Relaxed structures from a DFT study of Ni on C's site in SiC (P63mc)

They can include metastable forms and reference structures, such as a clean host or a free molecule. Learned potentials proposed many of the starting structures, and made any amorphous part.

A periodic cell (C47NiSi48, net moment 2 μB), relaxed in HSE06:
96
Lattice="0 0 10.0772 9.2335 5.3309 0 0 10.6619 0" pbc="T T T"
Si 0.003 5.333 0.003
Si 3.079 5.339 0.001
Si 4.621 7.996 0.003
Si 6.16 10.654 0.002
Si 4.621 13.328 0.002
Ni 9.105 5.324 1.809
C 1.586 2.723 1.886
C 0 5.334 1.892
C 6.095 5.333 1.889
C 3.067 5.357 1.886
C 1.526 8.016 1.886
C 4.621 7.993 1.891
C 7.707 7.979 1.89
C 6.154 10.63 1.887
C 3.118 10.674 1.885
C 7.656 13.249 1.889
C 4.617 13.326 1.89
Si 3.086 1.785 2.525
Si 4.579 4.442 2.523
Si 1.547 4.479 2.52
Si 3.079 7.119 2.519
Si 6.159 7.098 2.53
Si 4.632 9.761 2.518
Si 7.7 9.772 2.522
Si 6.129 12.395 2.522
Si 9.224 12.442 2.527
Si 0.077 1.916 2.612
Si 1.634 9.781 2.581
Si 7.478 14.956 2.626
C 3.076 1.778 4.42
C 4.6 4.441 4.415
C 1.539 4.458 4.413
C 3.082 7.108 4.411
C 6.16 7.102 4.423
C 1.562 9.767 4.45
C 4.622 9.766 4.411
C 7.693 9.781 4.413
C 6.143 12.423 4.414
C 9.228 12.445 4.42
C 0.007 1.819 4.473
C 7.644 15.073 4.482
Si 4.615 2.665 5.041
Si -0.001 5.336 5.041
Si 3.074 5.337 5.044
Si 9.223 5.331 5.002
Si 1.546 7.989 5.041
Si 4.619 7.994 5.04
Si 3.095 10.663 5.045
Si 6.153 10.655 5.044
Si 1.554 2.69 5.055
Si 6.127 5.327 5.061
Si 7.689 8.014 5.051
Si 7.675 13.301 5.061
C 1.551 2.686 6.926
C 0.001 5.332 6.93
C 3.079 5.334 6.931
C 6.139 5.331 6.933
C 1.551 7.987 6.917
C 4.619 7.996 6.929
C 7.692 8.009 6.926
C 0.003 10.662 6.906
C 3.098 10.659 6.919
C 6.157 10.658 6.932
C 4.621 13.328 6.929
C 7.685 13.308 6.931
Si 7.681 6.229 7.516
Si 0.002 8.862 7.508
Si 1.566 11.565 7.507
Si 0.005 3.556 7.559
Si 3.089 3.561 7.566
Si 1.541 6.218 7.562
Si 4.612 6.224 7.569
Si 3.082 8.885 7.556
Si 6.155 8.884 7.566
Si 7.696 11.54 7.569
Si 4.626 11.553 7.564
Si 6.158 14.215 7.561
C 7.67 6.238 9.396
C 0.006 8.838 9.383
C 1.591 11.578 9.38
C 0.009 3.554 9.455
C 3.089 3.564 9.457
C 1.542 6.221 9.456
C 4.619 6.222 9.459
C 3.084 8.888 9.453
C 6.162 8.881 9.458
C 7.697 11.544 9.459
C 4.63 11.551 9.456
C 6.162 14.216 9.456
Si 0.024 10.657 9.794
Si 1.549 2.67 10.072
Si 6.162 5.328 10.076
Si 1.541 8.003 10.07
Si 7.707 7.991 10.073
Si 3.086 10.665 10.069
Si 7.697 13.326 10.075

A periodic cell (C47NiSi48, charge -1, net moment 3 μB), relaxed in HSE06:
96
Lattice="0 0 10.0772 9.2335 5.3309 0 0 10.6619 0" pbc="T T T"
Si 0.001 5.324 0.003
Si 3.08 5.323 0.001
Si 1.536 7.989 -0.001
Si 4.617 7.99 0.002
Si 3.075 10.655 -0.001
Si 6.155 10.655 0.001
Si 4.617 13.319 0.003
Si 7.697 13.321 -0.001
C 1.57 2.715 1.885
C 0.001 5.33 1.889
C 3.077 5.322 1.884
C 6.086 5.326 1.883
C 1.576 7.924 1.885
C 4.624 7.985 1.889
C 7.656 8.053 1.884
Ni 0.004 10.656 1.897
C 3.144 10.652 1.885
C 6.155 10.654 1.884
C 4.608 13.315 1.889
C 7.662 13.26 1.885
Si 4.586 4.426 2.516
Si 1.548 4.463 2.516
Si -0.001 7.108 2.519
Si 3.103 7.074 2.517
Si 6.162 7.096 2.518
Si 4.647 9.758 2.515
Si 7.685 9.799 2.518
Si 3.066 12.425 2.52
Si 6.133 12.41 2.516
Si 9.228 7.28 2.573
Si 1.692 9.671 2.573
Si 7.542 15.01 2.57
C 1.541 4.449 4.412
C 4.603 4.429 4.411
C 0 7.108 4.417
C 3.09 7.09 4.412
C 6.162 7.096 4.416
C 4.63 9.759 4.411
C 7.692 9.781 4.413
C 3.07 12.425 4.418
C 6.144 12.422 4.411
C 9.232 7.151 4.459
C 1.581 9.738 4.46
C 7.651 15.071 4.457
Si 1.542 2.677 5.046
Si 0.001 5.33 5.035
Si 3.079 5.323 5.042
Si 6.138 5.317 5.045
Si 1.556 7.974 5.048
Si 4.624 7.985 5.036
Si 7.691 8.009 5.047
Si 3.096 10.646 5.046
Si 0 10.654 4.973
Si 6.155 10.654 5.041
Si 4.611 13.316 5.035
Si 7.679 13.307 5.046
C 1.547 2.673 6.923
C 0 5.324 6.925
C 3.08 5.322 6.93
C 6.141 5.323 6.922
C 1.547 7.973 6.924
C 4.617 7.989 6.926
C 7.687 8.005 6.923
C 0.001 10.653 6.893
C 3.093 10.652 6.923
C 6.155 10.655 6.929
C 4.618 13.319 6.925
C 7.686 13.304 6.923
Si 7.684 6.22 7.518
Si 0 8.863 7.518
Si 1.552 11.55 7.52
Si 0.002 3.547 7.556
Si 3.084 3.548 7.564
Si 1.54 6.205 7.564
Si 4.615 6.214 7.563
Si 3.078 8.877 7.557
Si 6.152 8.88 7.563
Si 4.62 11.545 7.564
Si 7.695 11.537 7.564
Si 6.157 14.209 7.557
C 7.663 6.233 9.39
C 0.001 8.837 9.39
C 1.573 11.562 9.392
C 0.002 3.547 9.452
C 3.083 3.55 9.453
C 1.542 6.206 9.453
C 4.614 6.215 9.452
C 3.077 8.877 9.452
C 6.153 8.882 9.452
C 4.622 11.545 9.453
C 7.695 11.538 9.453
C 6.158 14.208 9.452
Si 9.232 15.983 9.898
Si 1.54 2.655 10.076
Si 6.159 5.325 10.075
Si 7.694 7.987 10.075

A periodic cell (C47NiSi48, charge +2), relaxed in DD-RSH-CAM:
96
Lattice="0 0 10.0772 9.2335 5.3309 0 0 10.6619 0" pbc="T T T"
Si 4.618 7.987 0.002
Si 9.226 10.667 0.002
Ni 1.075 0.622 1.446
C 1.545 2.67 1.887
C 4.626 2.671 1.886
C 3.079 5.322 1.887
C 6.177 5.345 1.873
C 1.54 7.95 1.89
C 4.611 7.991 1.893
C 7.656 8.019 1.889
C 3.084 10.666 1.887
C 6.145 10.666 1.888
C 9.226 10.659 1.893
C 7.716 13.338 1.873
Si 4.616 4.436 2.525
Si 7.614 4.395 2.548
Si 1.534 4.459 2.533
Si 0 7.091 2.534
Si 3.092 7.081 2.532
Si 6.141 7.116 2.534
Si 4.627 9.761 2.533
Si 7.678 9.797 2.532
Si 6.148 12.44 2.525
Si 3.109 1.796 2.555
Si 9.164 7.282 2.629
Si 1.657 9.624 2.629
C 3.072 1.773 4.43
C 1.535 4.444 4.418
C 4.614 4.438 4.41
C 7.704 4.447 4.397
C 3.079 7.1 4.42
C 6.151 7.106 4.42
C 4.617 9.769 4.419
C 7.688 9.777 4.42
C 6.15 12.439 4.41
C 9.23 12.435 4.42
C 9.217 7.126 4.46
C 1.547 9.749 4.46
Si 4.619 2.667 5.047
Si 3.078 5.326 5.047
Si 6.141 5.335 5.036
Si 4.613 7.992 5.049
Si 0.003 10.662 5.036
Si 6.152 10.663 5.047
Si 9.228 10.659 5.05
Si 7.691 13.311 5.036
Si 1.546 2.679 5.058
Si 1.541 7.962 5.065
Si 7.667 8.014 5.065
Si 3.094 10.661 5.058
C 1.532 2.662 6.941
C 4.611 2.662 6.928
C 3.072 5.325 6.931
C 6.149 5.324 6.916
C 9.225 5.325 6.921
C 1.538 7.983 6.938
C 4.612 7.991 6.933
C 7.683 8.001 6.938
C 3.072 10.656 6.94
C 6.148 10.659 6.931
C 9.226 10.659 6.933
C 7.685 13.324 6.916
Si 7.672 6.223 7.525
Si 1.536 11.547 7.537
Si 6.148 14.211 7.55
Si 9.226 14.192 7.525
Si 3.08 3.553 7.557
Si 1.534 6.207 7.566
Si 4.609 6.214 7.556
Si 3.077 8.874 7.56
Si 6.143 8.886 7.566
Si 9.224 8.888 7.56
Si 7.687 11.546 7.556
Si 4.618 11.551 7.557
C 6.146 3.548 9.448
C 7.655 6.225 9.426
C 9.22 14.177 9.426
C 1.548 0.894 9.454
C 3.081 3.561 9.451
C 1.534 6.217 9.46
C 4.61 6.216 9.453
C 3.078 8.874 9.456
C 6.152 8.881 9.46
C 9.224 8.89 9.456
C 4.624 11.549 9.451
C 7.688 11.545 9.454
Si 9.167 15.953 9.85
Si 1.537 2.708 10.046
Si 3.113 10.638 10.046
Si 4.609 2.661 10.071
Si 3.073 5.334 10.075
Si 6.136 5.321 10.056
Si 1.541 7.991 10.072
Si 7.691 8 10.072
Si 6.155 10.655 10.075
Si 7.676 13.315 10.056

A periodic cell (C47NiSi48, charge +1, net moment 1 μB), relaxed in DD-RSH-CAM:
96
Lattice="0 0 10.0772 9.2335 5.3309 0 0 10.6619 0" pbc="T T T"
Si 1.519 2.658 0.011
Si 3.075 5.318 0.004
Si 4.613 7.981 0.006
Si 7.704 7.985 0.005
Si 3.074 10.642 0.002
Si 6.145 10.644 0.004
Si 9.227 10.656 0.005
Si 4.609 13.312 0.008
Ni 0.01 0.265 1.675
C 1.551 2.698 1.913
C 4.608 2.664 1.896
C 3.082 5.343 1.891
C 6.152 5.335 1.886
C 1.533 7.981 1.883
C 4.616 7.996 1.895
C 7.679 8.016 1.906
C 3.072 10.667 1.893
C 6.138 10.662 1.891
C 9.229 10.666 1.896
C 7.686 13.311 1.882
Si 3.072 1.781 2.543
Si 4.609 4.438 2.529
Si 1.55 4.482 2.533
Si 3.086 7.103 2.523
Si 6.152 7.108 2.54
Si 4.619 9.768 2.529
Si 7.676 9.806 2.533
Si 6.138 12.434 2.523
Si 9.226 12.436 2.523
Si 7.645 15.06 2.541
Si 1.589 9.724 2.555
Si 0.003 2.063 2.745
C 3.065 1.781 4.434
C 4.609 4.443 4.419
C 7.684 4.44 4.419
C 1.54 4.457 4.426
C 3.08 7.11 4.412
C 6.157 7.112 4.43
C 1.538 9.771 4.426
C 4.612 9.775 4.42
C 7.684 9.787 4.425
C 6.142 12.44 4.412
C 9.228 12.441 4.413
C 9.229 7.178 4.551
Si 4.612 2.667 5.047
Si 3.079 5.339 5.048
Si 6.144 5.332 5.04
Si 9.227 5.342 5.026
Si 1.541 7.984 5.033
Si 4.613 7.999 5.046
Si 3.08 10.664 5.045
Si 6.145 10.669 5.048
Si 9.229 10.669 5.048
Si 7.682 13.316 5.031
Si 1.56 2.701 5.096
Si 7.664 8.032 5.092
C 3.077 5.322 6.936
C 6.143 5.321 6.922
C 1.55 7.975 6.906
C 4.612 7.991 6.935
C 3.077 10.653 6.928
C 6.146 10.654 6.936
C 9.229 10.656 6.934
C 4.61 13.321 6.936
C 7.672 13.305 6.904
C 9.226 15.978 6.926
C 1.545 2.676 6.962
C 7.677 8.007 6.957
Si 7.668 6.223 7.522
Si 1.55 11.552 7.529
Si 9.228 14.154 7.479
Si 3.084 3.553 7.582
Si 1.539 6.206 7.56
Si 4.61 6.215 7.563
Si 3.074 8.875 7.557
Si 6.14 8.883 7.58
Si 9.229 8.886 7.573
Si 4.614 11.545 7.565
Si 7.686 11.536 7.56
Si 6.149 14.205 7.554
C 9.227 14.093 9.345
C 7.672 6.206 9.423
C 1.544 11.537 9.439
C 3.07 3.536 9.475
C 1.54 6.199 9.457
C 4.614 6.206 9.458
C 3.073 8.871 9.455
C 6.154 8.866 9.473
C 9.229 8.878 9.466
C 4.609 11.536 9.46
C 7.681 11.529 9.457
C 6.15 14.201 9.452
Si 9.216 15.867 9.695
Si 6.145 5.312 10.073
Si 1.542 7.97 10.065
Si 7.678 13.299 10.064

A periodic cell (C47NiSi48), relaxed in DD-RSH-CAM:
96
Lattice="0 0 10.0772 9.2335 5.3309 0 0 10.6619 0" pbc="T T T"
Si 1.522 2.651 0.027
Si 3.076 5.322 0.009
Si 4.612 7.983 0.008
Si 7.705 7.972 0.009
Si 3.057 10.646 0.011
Si 6.141 10.64 0.007
Si 9.228 10.651 0.007
Si 4.613 13.315 0.011
Ni 9.223 5.592 1.718
C 4.623 2.671 1.897
C 1.594 2.752 1.916
C 0.005 5.335 1.896
C 6.148 5.341 1.875
C 3.095 5.372 1.892
C 1.53 8.017 1.89
C 4.627 8.005 1.896
C 7.718 7.992 1.909
C 6.145 10.648 1.891
C 3.083 10.679 1.898
C 7.678 13.267 1.87
Si 3.081 1.795 2.542
Si 1.569 4.499 2.532
Si 4.617 4.451 2.519
Si 0 7.107 2.518
Si 3.089 7.129 2.519
Si 6.172 7.11 2.531
Si 4.618 9.776 2.526
Si 7.694 9.784 2.525
Si 6.142 12.42 2.518
Si 7.66 15.035 2.458
Si 1.57 9.789 2.58
Si 0.092 2.017 2.768
C 3.07 1.788 4.439
C 4.617 4.449 4.41
C 7.702 4.447 4.374
C 1.55 4.467 4.429
C 0.004 7.113 4.411
C 3.089 7.117 4.41
C 6.169 7.119 4.425
C 4.616 9.781 4.42
C 7.69 9.793 4.42
C 6.147 12.442 4.407
C 1.553 9.774 4.452
C 0.011 1.874 4.588
Si 0.003 0.028 5.013
Si 4.618 2.673 5.044
Si 0.002 5.34 5.045
Si 3.089 5.345 5.045
Si 6.162 5.332 5.019
Si 1.551 7.991 5.034
Si 4.622 8.004 5.042
Si 6.15 10.672 5.044
Si 7.69 13.329 5.01
Si 1.567 2.713 5.114
Si 7.679 8.043 5.093
Si 3.083 10.67 5.058
C 3.08 5.324 6.934
C 6.145 5.321 6.903
C 1.555 7.972 6.903
C 4.614 7.994 6.932
C 3.074 10.659 6.944
C 6.143 10.656 6.933
C 9.23 10.656 6.934
C 4.614 13.324 6.934
C 7.673 13.307 6.886
C 9.222 15.977 6.92
C 1.553 2.673 6.981
C 7.675 8.014 6.955
Si 7.668 6.225 7.516
Si 6.156 14.209 7.546
Si 9.228 14.156 7.474
Si 3.089 3.554 7.59
Si 1.539 6.208 7.564
Si 4.614 6.215 7.557
Si 3.073 8.877 7.56
Si 6.143 8.883 7.582
Si 9.23 8.883 7.578
Si 1.532 11.545 7.562
Si 4.612 11.549 7.572
Si 7.685 11.538 7.553
C 9.221 14.066 9.319
C 4.607 6.208 9.45
C 7.647 6.215 9.389
C 7.677 11.514 9.448
C 6.154 14.201 9.447
C 3.075 3.538 9.479
C 1.54 6.197 9.459
C 3.071 8.872 9.458
C 6.152 8.865 9.473
C 9.231 8.873 9.47
C 1.5 11.516 9.478
C 4.602 11.537 9.465
Si 9.135 15.814 9.803
Si 6.143 5.319 10.064
Si 1.533 7.975 10.069
Si 7.681 13.284 10.056

A periodic cell (C47NiSi48, charge -1, net moment 1 μB), relaxed in DD-RSH-CAM:
96
Lattice="0 0 10.0772 9.2335 5.3309 0 0 10.6619 0" pbc="T T T"
Si 4.623 2.678 0.008
Si 0.007 5.342 0.007
Si 3.08 5.349 0.008
Si 6.178 5.341 0.014
Si 1.538 8.029 0.005
Si 4.624 8.007 0.007
Si 6.169 10.67 0.007
Si 7.705 13.359 0.018
Ni 9.104 15.772 1.757
C 1.556 2.679 1.877
C 4.613 2.664 1.894
C 3.043 5.338 1.889
C 6.066 5.329 1.905
C 1.532 8.014 1.894
C 4.617 7.992 1.894
C 7.7 7.974 1.879
C 6.166 10.634 1.889
C 3.147 10.668 1.889
C 9.231 10.666 1.893
C 7.657 13.27 1.905
Si 0.04 1.737 2.488
Si 1.526 4.445 2.509
Si 4.567 4.443 2.521
Si 3.073 7.11 2.52
Si 6.155 7.089 2.523
Si 4.644 9.761 2.514
Si 7.705 9.761 2.514
Si 3.082 12.437 2.513
Si 6.139 12.404 2.523
Si 9.22 12.455 2.533
Si 1.646 9.8 2.598
Si 7.462 4.33 2.71
C 0 1.772 4.397
C 1.529 4.445 4.403
C 4.588 4.434 4.417
C 3.08 7.099 4.415
C 6.155 7.093 4.421
C 4.628 9.76 4.409
C 7.696 9.772 4.407
C 3.075 12.431 4.411
C 6.141 12.417 4.419
C 9.226 12.448 4.431
C 1.579 9.753 4.473
C 7.609 4.395 4.559
Si 1.532 2.666 5.017
Si 3.064 5.327 5.041
Si 4.62 7.99 5.039
Si 7.702 7.992 5.019
Si 6.158 10.649 5.041
Si 3.102 10.653 5.048
Si 9.231 10.664 5.037
Si 4.61 13.321 5.041
Si 9.218 15.97 4.99
Si 6.107 5.319 5.083
Si 1.551 7.988 5.054
Si 7.664 13.296 5.087
C 0.005 0.009 6.903
C 1.545 2.691 6.892
C 4.62 2.67 6.932
C 0.003 5.336 6.93
C 3.075 5.34 6.932
C 6.125 5.338 6.946
C 1.547 7.993 6.933
C 4.619 7.999 6.931
C 7.697 8.013 6.9
C 3.111 10.663 6.914
C 6.165 10.664 6.932
C 7.69 13.311 6.957
Si 1.578 0.914 7.483
Si 0.005 3.557 7.546
Si 7.678 6.237 7.509
Si 0.004 8.885 7.538
Si 3.082 3.563 7.557
Si 6.158 3.561 7.571
Si 1.539 6.225 7.57
Si 4.61 6.231 7.581
Si 3.084 8.893 7.558
Si 6.161 8.888 7.558
Si 7.702 11.547 7.582
Si 4.63 11.557 7.567
C 1.641 0.96 9.327
C 0.01 3.564 9.447
C 7.669 6.263 9.369
C 0.013 8.901 9.423
C 3.094 3.581 9.45
C 6.163 3.567 9.465
C 1.543 6.239 9.462
C 4.622 6.234 9.47
C 3.088 8.902 9.455
C 6.163 8.899 9.452
C 4.64 11.564 9.459
C 7.707 11.565 9.47
Si 0.074 0.12 9.827
Si 1.56 2.681 10.063
Si 7.7 7.998 10.068
Si 3.092 10.682 10.072

A periodic cell (C47NiSi48, charge -2), relaxed in DD-RSH-CAM:
96
Lattice="0 0 10.0772 9.2335 5.3309 0 0 10.6619 0" pbc="T T T"
Si 4.618 2.674 0.009
Si -0.001 5.339 0.007
Si 3.069 5.339 0.009
Si 6.167 5.345 0.01
Si 1.53 8.032 0.014
Si 4.615 8.004 0.007
Si 3.07 10.678 0.009
Si 6.162 10.669 0.008
Si 7.705 13.36 0.017
Ni 9.232 15.66 1.803
C 1.542 2.654 1.875
C 0 5.331 1.892
C 3.035 5.312 1.888
C 6.022 5.336 1.895
C 1.554 7.987 1.898
C 4.617 7.989 1.893
C 7.697 7.97 1.875
C 6.193 10.636 1.888
C 3.208 10.665 1.895
C 4.615 13.32 1.893
C 7.666 13.284 1.898
Si 0.018 1.645 2.445
Si 1.518 4.421 2.503
Si 4.556 4.433 2.518
Si 3.077 7.091 2.517
Si 6.152 7.088 2.511
Si 7.715 9.75 2.506
Si 4.671 9.759 2.516
Si 3.08 12.422 2.51
Si 6.153 12.409 2.519
Si 9.228 12.463 2.531
Si 7.479 4.401 2.622
Si 1.743 9.776 2.65
C 0.001 1.757 4.379
C 1.531 4.434 4.401
C 4.59 4.423 4.413
C 0 7.114 4.429
C 3.088 7.082 4.415
C 6.157 7.087 4.412
C 4.644 9.753 4.414
C 7.704 9.763 4.402
C 3.078 12.419 4.413
C 6.146 12.411 4.415
C 7.614 4.397 4.505
C 1.623 9.728 4.52
Si 1.525 2.648 5.009
Si 0.002 5.327 5.032
Si 3.068 5.313 5.039
Si 4.625 7.98 5.037
Si 7.712 7.979 5.006
Si 0.001 10.621 4.955
Si 6.169 10.643 5.039
Si 4.613 13.312 5.036
Si 6.118 5.308 5.063
Si 1.567 7.974 5.067
Si 3.12 10.642 5.071
Si 7.668 13.307 5.064
C 0 -0.001 6.887
C 1.54 2.678 6.892
C 0.001 5.331 6.926
C 3.07 5.33 6.931
C 6.122 5.332 6.929
C 1.546 7.981 6.943
C 4.616 7.994 6.929
C 7.694 8.011 6.888
C 3.112 10.662 6.934
C 6.163 10.661 6.931
C 4.619 13.326 6.929
C 7.69 13.312 6.943
Si 1.56 0.901 7.502
Si 0.001 3.55 7.543
Si 7.675 6.234 7.494
Si 0.002 8.886 7.542
Si 3.076 3.552 7.556
Si 6.157 3.558 7.564
Si 1.535 6.218 7.576
Si 4.608 6.223 7.574
Si 3.08 8.888 7.564
Si 6.161 8.883 7.555
Si 7.701 11.548 7.575
Si 4.629 11.554 7.577
C 1.593 0.939 9.35
C 7.635 6.276 9.338
C 0.001 3.561 9.444
C 3.085 3.57 9.449
C 0.003 8.899 9.425
C 6.152 8.9 9.448
C 6.158 3.567 9.46
C 1.535 6.234 9.464
C 4.606 6.229 9.462
C 3.081 8.899 9.459
C 4.629 11.561 9.463
C 7.699 11.562 9.462
Si 9.22 5.454 9.908
Si 1.547 2.664 10.067
Si 7.687 7.994 10.065

A periodic cell (C47NiSi48, charge -4), relaxed in DD-RSH-CAM:
96
Lattice="0 0 10.0772 9.2335 5.3309 0 0 10.6619 0" pbc="T T T"
Si 1.534 2.646 0.005
Si 4.613 2.664 0.006
Si 0 5.332 0.004
Si 3.077 5.329 0.004
Si 6.173 5.336 0.001
Si 1.529 8.005 0.001
Si 4.616 7.997 0.002
Si 7.698 7.982 0.003
Si 3.059 10.668 0.004
Si 6.153 10.665 0.005
Si 7.708 13.341 0
Si 9.23 15.987 0.02
C 4.594 2.653 1.887
C 1.573 2.756 1.875
C 3.079 5.324 1.88
C 6.047 5.325 1.874
C 0.001 5.353 1.887
C 1.611 7.898 1.874
C 4.636 7.986 1.885
C 7.641 8.108 1.877
C 3.178 10.645 1.874
C 6.154 10.667 1.88
C 7.636 13.243 1.872
Ni 0.004 0.003 2.055
Si 3.034 1.752 2.506
Si 4.577 4.426 2.507
Si 7.555 4.367 2.515
Si 1.547 4.476 2.503
Si 0 7.149 2.505
Si 3.115 7.073 2.504
Si 6.187 7.09 2.507
Si 9.218 7.27 2.529
Si 1.674 9.682 2.524
Si 4.653 9.763 2.503
Si 7.684 9.824 2.508
Si 6.125 12.415 2.504
C 3.057 1.765 4.412
C 4.593 4.433 4.405
C 7.609 4.394 4.441
C 1.545 4.471 4.404
C -0.001 7.128 4.411
C 3.102 7.09 4.405
C 6.172 7.098 4.413
C 1.627 9.716 4.449
C 4.645 9.765 4.404
C 7.69 9.802 4.408
C 6.136 12.423 4.403
C 9.227 7.215 4.453
Si 0.002 0.003 4.758
Si 1.522 2.696 5.042
Si 4.606 2.659 5.019
Si 0.002 5.346 5.023
Si 3.08 5.331 5.033
Si 6.142 5.304 5.042
Si 1.574 7.99 5.045
Si 4.631 7.991 5.024
Si 7.706 8.03 5.049
Si 3.095 10.632 5.042
Si 6.157 10.663 5.034
Si 7.664 13.329 5.04
C 0 -0.001 6.828
C 1.547 2.678 6.921
C 4.615 2.665 6.915
C 3.079 5.328 6.927
C 6.138 5.336 6.921
C 1.545 7.975 6.922
C 4.617 7.996 6.918
C 7.679 8.012 6.925
C 3.092 10.663 6.921
C 6.153 10.665 6.928
C 9.232 10.663 6.917
C 7.691 13.31 6.919
Si 1.53 0.883 7.523
Si 0 3.549 7.543
Si 6.16 3.556 7.543
Si 7.705 6.216 7.518
Si 0.004 8.894 7.517
Si 3.073 8.887 7.543
Si 3.078 3.547 7.565
Si 1.535 6.218 7.561
Si 4.619 6.224 7.562
Si 6.152 8.883 7.562
Si 4.611 11.555 7.564
Si 7.7 11.55 7.562
C 1.558 0.899 9.391
C 0.001 3.557 9.444
C 3.082 3.557 9.449
C 6.153 3.553 9.443
C 1.541 6.213 9.447
C 4.612 6.222 9.447
C 7.676 6.235 9.387
C 0.004 8.859 9.384
C 3.082 8.885 9.442
C 6.152 8.891 9.448
C 7.694 11.545 9.447
C 4.621 11.553 9.449

A periodic cell (C47NiSi48, charge -3, net moment 1 μB), relaxed in DD-RSH-CAM:
96
Lattice="0 0 10.0772 9.2335 5.3309 0 0 10.6619 0" pbc="T T T"
Si 4.617 2.673 0.005
Si 0.001 5.34 0.004
Si 3.072 5.337 0.006
Si 6.175 5.349 0.007
Si 1.525 8.026 0.009
Si 4.613 8.007 0.003
Si 3.062 10.681 0.007
Si 6.16 10.671 0.006
Si 7.712 13.36 0.009
C 1.551 2.699 1.879
C 4.608 2.662 1.888
C 0 5.348 1.889
C 3.054 5.314 1.882
C 6.025 5.345 1.887
C 1.589 7.938 1.888
C 4.621 7.996 1.888
C 7.665 8.046 1.879
C 3.199 10.668 1.886
C 6.175 10.655 1.883
C 7.652 13.276 1.89
Ni 9.225 15.793 1.878
Si 1.529 4.446 2.498
Si 4.564 4.435 2.51
Si 0 7.146 2.514
Si 3.096 7.078 2.506
Si 6.162 7.102 2.507
Si 9.223 7.098 2.488
Si 4.663 9.768 2.507
Si 7.699 9.789 2.502
Si 3.063 12.429 2.506
Si 6.142 12.416 2.506
Si 7.489 4.392 2.583
Si 1.727 9.729 2.585
C 4.591 4.433 4.407
C 1.535 4.456 4.4
C 0 7.126 4.417
C 3.095 7.09 4.406
C 6.162 7.098 4.411
C 9.23 7.149 4.42
C 4.645 9.763 4.407
C 7.699 9.786 4.401
C 3.07 12.429 4.411
C 6.142 12.422 4.404
C 7.611 4.404 4.479
C 1.624 9.733 4.484
Si 0.002 10.643 4.883
Si 1.522 2.675 5.02
Si 0.001 5.343 5.025
Si 3.072 5.326 5.034
Si 1.572 7.988 5.049
Si 4.626 7.99 5.029
Si 7.71 8.008 5.023
Si 6.165 10.658 5.034
Si 4.612 13.322 5.026
Si 7.665 13.321 5.049
Si 6.126 5.313 5.055
Si 3.11 10.643 5.054
C -0.001 0.003 6.861
C 1.543 2.685 6.9
C 4.617 2.669 6.921
C 0 5.337 6.921
C 3.074 5.332 6.928
C 6.126 5.34 6.925
C 1.55 7.982 6.923
C 4.616 8 6.923
C 7.687 8.019 6.901
C 3.105 10.668 6.925
C 6.159 10.668 6.928
C 7.685 13.313 6.923
Si 1.549 0.9 7.506
Si 0.001 3.554 7.542
Si 7.686 6.233 7.5
Si 0.003 8.885 7.513
Si 3.076 3.553 7.56
Si 6.159 3.563 7.553
Si 1.536 6.223 7.567
Si 4.61 6.229 7.57
Si 3.076 8.894 7.552
Si 6.157 8.887 7.557
Si 4.622 11.56 7.571
Si 7.7 11.554 7.568
C 1.579 0.927 9.359
C 0.001 3.563 9.443
C 3.083 3.567 9.448
C 7.654 6.263 9.351
C 0.004 8.868 9.373
C 6.151 8.9 9.446
C 6.158 3.568 9.452
C 1.539 6.229 9.454
C 4.608 6.23 9.455
C 3.077 8.899 9.45
C 4.627 11.561 9.456
C 7.697 11.56 9.455
Si 9.229 5.378 9.949
Si 1.539 2.658 10.075
Si 7.692 7.992 10.074

A periodic cell (C47NiSi48, charge -2, net moment 2 μB), relaxed in DD-RSH-CAM:
96
Lattice="0 0 10.0772 9.2335 5.3309 0 0 10.6619 0" pbc="T T T"
Si 1.555 2.667 0
Si 4.624 2.67 0.01
Si 0.007 5.336 0.01
Si 3.086 5.34 0.01
Si 6.186 5.337 0.015
Si 1.537 8.008 0.005
Si 4.624 8.002 0.01
Si 7.703 7.99 0.005
Si 3.086 10.675 0
Si 6.165 10.666 0.01
Si 7.714 13.351 0.016
Ni 9.092 5.253 1.832
C 1.57 2.722 1.885
C 4.607 2.66 1.894
C 3.066 5.333 1.889
C 6.072 5.329 1.901
C 1.57 7.949 1.888
C 4.622 7.991 1.895
C 7.668 8.049 1.888
C 3.141 10.66 1.886
C 6.15 10.651 1.889
C 9.231 10.669 1.895
C 7.65 13.255 1.901
Si 3.064 1.769 2.512
Si 0.011 1.858 2.524
Si 4.577 4.437 2.518
Si 1.54 4.464 2.511
Si 3.09 7.091 2.513
Si 6.168 7.096 2.521
Si 1.61 9.744 2.526
Si 4.636 9.764 2.51
Si 7.686 9.794 2.514
Si 6.131 12.407 2.517
Si 9.229 12.456 2.521
Si 7.485 14.982 2.678
C 3.068 1.771 4.413
C 4.591 4.435 4.416
C 1.533 4.457 4.408
C 3.086 7.098 4.412
C 6.161 7.097 4.422
C 9.231 7.149 4.438
C 1.573 9.751 4.44
C 4.627 9.761 4.408
C 7.689 9.785 4.412
C 6.136 12.42 4.416
C 9.226 12.449 4.423
C 7.609 4.393 4.542
Si 9.217 5.321 4.949
Si 1.531 2.681 5.033
Si 4.607 2.66 5.038
Si 3.07 5.33 5.042
Si 1.553 7.995 5.038
Si 4.621 7.989 5.036
Si 7.701 8.008 5.038
Si 3.087 10.646 5.033
Si 6.151 10.655 5.041
Si 9.23 10.669 5.036
Si 6.116 5.317 5.076
Si 7.663 13.3 5.076
C 0.007 0.004 6.887
C 1.55 2.69 6.908
C 4.62 2.667 6.93
C 0.001 5.333 6.929
C 3.079 5.336 6.933
C 6.133 5.336 6.944
C 1.552 7.985 6.918
C 4.619 7.997 6.929
C 7.692 8.014 6.918
C 3.104 10.658 6.908
C 6.16 10.661 6.933
C 7.687 13.304 6.945
Si 1.569 0.905 7.494
Si 7.691 6.229 7.521
Si 0.006 8.877 7.522
Si 0.006 3.554 7.555
Si 3.084 3.559 7.566
Si 6.16 3.557 7.568
Si 1.54 6.221 7.566
Si 4.615 6.227 7.58
Si 3.081 8.889 7.555
Si 6.158 8.885 7.566
Si 7.7 11.545 7.581
Si 4.624 11.553 7.565
C 1.63 0.941 9.34
C 7.687 6.246 9.387
C 0.019 8.866 9.389
C 0.011 3.558 9.454
C 3.094 3.57 9.455
C 6.165 3.56 9.463
C 1.548 6.221 9.455
C 4.626 6.227 9.467
C 3.086 8.892 9.453
C 6.161 8.893 9.455
C 4.638 11.557 9.455
C 7.705 11.555 9.467
Si 0.085 0.052 9.89
